Relaxed structures: Pbcn AlTaO4(001) on P42/mnm MgF2(101)

1 cell of AlTaO4(001) on 2 of MgF2(101), with [100] along [010]; the film is strained by +2.8% and −2.4% in the plane and −0.2% along its normal. The learned potential PET-MAD placed the film on the substrate, for up to three pairs of terminations. DFT then relaxed up to 6 Å on each side of the interface, with the rest of the substrate held and the rest of the film rigid, and the same atoms of each slab alone.

The interface (16 Al, 64 F, 32 Mg, 64 O and 16 Ta atoms), relaxed in r2SCAN+rVV10:
192
Lattice="4.5863 0 0 0 10.99 0 0 0 51.84" pbc="T T F"
F 0.908 2.258 6.613
F 1.381 5.004 6.611
F 0.908 7.753 6.613
F 1.381 10.499 6.611
Mg 0.13 0.723 7.4
Mg 2.162 3.471 7.399
Mg 0.13 6.218 7.4
Mg 2.162 8.966 7.399
F 3.187 1.837 8.066
F 3.69 4.585 8.068
F 3.187 7.332 8.066
F 3.69 10.079 8.068
F 0.902 0.598 9.19
F 1.39 3.345 9.19
F 0.902 6.093 9.19
F 1.39 8.84 9.19
Mg 2.314 1.75 9.9
Mg 4.566 4.497 9.901
Mg 2.314 7.245 9.9
Mg 4.566 9.992 9.901
F 3.191 0.156 10.665
F 3.689 2.903 10.665
F 3.191 5.651 10.665
F 3.689 8.398 10.665
F 1.388 1.682 11.676
F 0.905 4.429 11.676
F 1.388 7.177 11.676
F 0.905 9.924 11.676
Mg 2.293 0.093 12.44
Mg 0 2.84 12.44
Mg 2.293 5.588 12.44
Mg 0 8.335 12.44
F 3.682 1.252 13.205
F 3.198 3.999 13.205
F 3.682 6.747 13.205
F 3.198 9.494 13.205
F 1.388 0.015 14.202
F 0.905 2.762 14.202
F 1.388 5.51 14.202
F 0.905 8.257 14.202
Mg 0 1.173 14.966
Mg 2.293 3.921 14.966
Mg 0 6.668 14.966
Mg 2.293 9.416 14.966
F 3.198 2.332 15.731
F 3.682 5.08 15.731
F 3.198 7.827 15.731
F 3.682 10.575 15.731
F 0.905 1.095 16.728
F 1.388 3.842 16.728
F 0.905 6.59 16.728
F 1.388 9.338 16.728
Mg 2.293 2.254 17.493
Mg 0 5.001 17.493
Mg 2.293 7.749 17.493
Mg 0 10.496 17.493
F 3.198 0.665 18.257
F 3.682 3.413 18.257
F 3.198 6.16 18.257
F 3.682 8.908 18.257
F 1.388 2.175 19.254
F 0.905 4.923 19.254
F 1.388 7.67 19.254
F 0.905 10.418 19.254
Mg 2.293 0.587 20.019
Mg 0 3.334 20.019
Mg 2.293 6.082 20.019
Mg 0 8.829 20.019
F 3.664 1.762 20.789
F 3.22 4.514 20.791
F 3.651 7.268 20.831
F 3.219 10 20.815
F 0.953 3.228 21.743
F 1.369 0.475 21.773
F 1.341 5.998 21.765
F 0.929 8.74 21.785
Mg 0.01 1.669 22.526
Mg 2.288 4.447 22.53
Mg 4.583 7.204 22.614
Mg 2.303 9.888 22.598
F 3.282 2.909 23.334
F 3.628 0.148 23.361
F 3.62 5.631 23.369
F 3.254 8.384 23.484
F 0.983 1.562 24.236
F 1.275 4.256 24.208
F 1.016 7.017 24.309
F 1.312 9.788 24.314
Mg 2.281 2.771 25.013
Mg 0.042 0.061 25.075
Mg 0.032 5.452 25.069
Mg 2.193 8.279 25.311
F 3.321 1.32 25.893
F 3.34 4.217 25.969
F 3.455 6.855 25.992
F 3.517 9.682 26.039
O 1.049 0.028 26.828
O 1.479 2.798 26.83
O 1.06 5.507 26.816
O 0.9 8.293 26.89
Al 2.28 4.26 27.567
Al 4.558 9.7 27.615
Ta 2.14 1.253 27.749
Ta 0.103 6.795 27.796
O 3.531 0.053 28.427
O 3.396 2.866 28.45
O 3.277 5.567 28.416
O 3.451 8.365 28.446
O 1.231 4.282 29.182
O 1.022 9.775 29.203
O 1.02 1.46 29.266
O 1.24 6.958 29.302
Al 4.538 0.13 30.019
Ta 4.543 3.117 30.007
Al 2.304 5.608 30.018
Ta 2.288 8.614 30.043
O 3.537 1.49 30.822
O 3.316 6.989 30.818
O 3.35 4.318 30.864
O 3.501 9.807 30.866
O 1.045 0.044 31.564
O 1.264 2.853 31.581
O 1.216 5.545 31.568
O 1.006 8.354 31.589
Ta 2.275 1.261 32.398
Al 2.275 4.211 32.397
Ta 4.567 6.755 32.397
Al 4.569 9.705 32.397
O 3.511 0.065 33.227
O 3.307 2.866 33.203
O 3.333 5.559 33.227
O 3.537 8.36 33.204
O 1.219 4.283 33.937
O 1.04 9.781 33.936
O 1.014 1.484 33.961
O 1.245 6.981 33.961
Al 4.567 0.14 34.768
Ta 4.568 3.089 34.767
Al 2.275 5.635 34.767
Ta 2.275 8.584 34.767
O 3.536 1.485 35.574
O 3.332 4.285 35.597
O 3.308 6.979 35.575
O 3.511 9.779 35.598
O 1.04 0.064 36.307
O 1.243 2.865 36.33
O 1.219 5.562 36.307
O 1.015 8.36 36.33
Ta 2.275 1.261 37.138
Al 2.275 4.211 37.137
Ta 4.567 6.755 37.137
Al 4.569 9.705 37.137
O 3.307 2.866 37.943
O 3.537 8.36 37.944
O 3.511 0.065 37.967
O 3.333 5.559 37.968
O 1.014 1.484 38.701
O 1.219 4.283 38.677
O 1.245 6.981 38.701
O 1.04 9.781 38.676
Al 4.567 0.14 39.508
Ta 4.568 3.089 39.507
Al 2.275 5.635 39.507
Ta 2.275 8.584 39.507
O 3.574 1.504 40.313
O 3.344 4.3 40.345
O 3.272 6.998 40.313
O 3.5 9.794 40.343
O 1.053 0.016 41.047
O 1.205 5.512 41.048
O 1.254 2.878 41.096
O 1.005 8.372 41.096
Ta 2.226 1.246 41.865
Al 2.255 4.234 41.908
Ta 0.029 6.74 41.865
Al 0.001 9.728 41.908
O 3.525 0.092 42.7
O 3.311 2.891 42.663
O 3.32 5.586 42.705
O 3.53 8.385 42.661
O 1.142 1.452 43.409
O 1.115 6.95 43.41
O 1.287 4.296 43.608
O 0.967 9.792 43.608
Ta 4.392 3.147 44.184
Ta 2.448 8.64 44.18
Al 4.495 0.175 44.271
Al 2.347 5.669 44.274
O 3.429 4.419 45.081
O 3.408 9.916 45.077
O 4.137 1.634 45.242
O 2.708 7.129 45.242

The strained slab of Pbcn AlTaO4(001) alone (16 Al, 64 O and 16 Ta atoms), relaxed in r2SCAN+rVV10:
96
Lattice="4.5863 0 0 0 10.99 0 0 0 32" pbc="T T F"
O 1.831 2.725 6.72
O 0.422 8.22 6.721
O 1.127 5.433 6.876
O 1.127 10.928 6.875
Al 2.204 4.181 7.686
Al 0.05 9.677 7.686
Ta 2.097 1.209 7.766
Ta 0.157 6.704 7.766
O 3.575 0.058 8.36
O 3.265 5.553 8.36
O 3.435 2.896 8.544
O 3.405 8.391 8.544
O 1.02 1.468 9.292
O 1.232 4.269 9.25
O 1.234 6.963 9.292
O 1.022 9.764 9.25
Al 4.546 0.125 10.043
Al 2.294 5.62 10.043
Ta 4.518 3.112 10.088
Ta 2.322 8.608 10.088
O 3.545 1.483 10.858
O 3.342 4.344 10.908
O 3.295 6.978 10.858
O 3.498 9.838 10.908
O 1.049 0.051 11.603
O 1.279 2.849 11.642
O 1.206 5.546 11.604
O 0.975 8.344 11.643
Ta 2.273 1.266 12.445
Al 2.273 4.215 12.444
Ta 4.566 6.76 12.445
Al 4.567 9.71 12.445
O 3.51 0.07 13.274
O 3.306 2.871 13.251
O 3.332 5.564 13.275
O 3.535 8.364 13.251
O 1.012 1.489 14.008
O 1.217 4.288 13.985
O 1.243 6.985 14.009
O 1.039 9.786 13.984
Al 4.566 0.144 14.815
Ta 4.566 3.094 14.814
Al 2.273 5.639 14.815
Ta 2.273 8.589 14.814
O 3.534 1.49 15.621
O 3.33 4.29 15.645
O 3.307 6.984 15.622
O 3.51 9.784 15.646
O 1.038 0.069 16.355
O 1.241 2.869 16.377
O 1.217 5.567 16.355
O 1.013 8.365 16.378
Ta 2.273 1.266 17.185
Al 2.273 4.215 17.184
Ta 4.566 6.76 17.185
Al 4.567 9.71 17.185
O 3.51 0.07 18.015
O 3.306 2.871 17.991
O 3.332 5.564 18.015
O 3.535 8.364 17.991
O 1.012 1.489 18.748
O 1.217 4.288 18.725
O 1.243 6.985 18.749
O 1.039 9.786 18.724
Al 4.566 0.144 19.555
Ta 4.566 3.094 19.554
Al 2.273 5.639 19.555
Ta 2.273 8.589 19.554
O 3.572 1.509 20.36
O 3.342 4.305 20.392
O 3.271 7.002 20.361
O 3.499 9.799 20.391
O 1.051 0.021 21.095
O 1.252 2.883 21.144
O 1.203 5.517 21.096
O 1.003 8.377 21.144
Ta 2.224 1.251 21.912
Ta 0.028 6.745 21.912
Al 2.254 4.239 21.956
Al 4.586 9.733 21.955
O 3.523 0.097 22.747
O 3.309 2.896 22.711
O 3.529 8.39 22.709
O 3.318 5.591 22.752
O 1.14 1.457 23.456
O 1.113 6.955 23.458
O 1.285 4.301 23.655
O 0.965 9.796 23.655
Ta 4.391 3.152 24.231
Ta 2.446 8.645 24.228
Al 4.493 0.18 24.319
Al 2.346 5.674 24.322
O 3.427 4.424 25.129
O 3.406 9.921 25.124
O 4.136 1.639 25.289
O 2.707 7.134 25.289
